Relaxed crystal structures

SrMgO2 (P4/mmm), relaxed in r2SCAN:
{"group": "P4/mmm", "cell": {"a": 3.411, "c": 4.798}, "sites": [["Sr", "1a", 0, 0, 0], ["Mg", "1d", 0.5, 0.5, 0.5], ["O", "1b", 0, 0, 0.5], ["O", "1c", 0.5, 0.5, 0]]}

BaMgO2 (P4/mmm), relaxed in r2SCAN:
{"group": "P4/mmm", "cell": {"a": 3.63, "c": 5.074}, "sites": [["Ba", "1a", 0, 0, 0], ["Mg", "1d", 0.5, 0.5, 0.5], ["O", "1b", 0, 0, 0.5], ["O", "1c", 0.5, 0.5, 0]]}

BaCaS2 (P4/mmm), relaxed in r2SCAN:
{"group": "P4/mmm", "cell": {"a": 4.334, "c": 6.118}, "sites": [["Ba", "1a", 0, 0, 0], ["Ca", "1d", 0.5, 0.5, 0.5], ["S", "1b", 0, 0, 0.5], ["S", "1c", 0.5, 0.5, 0]]}
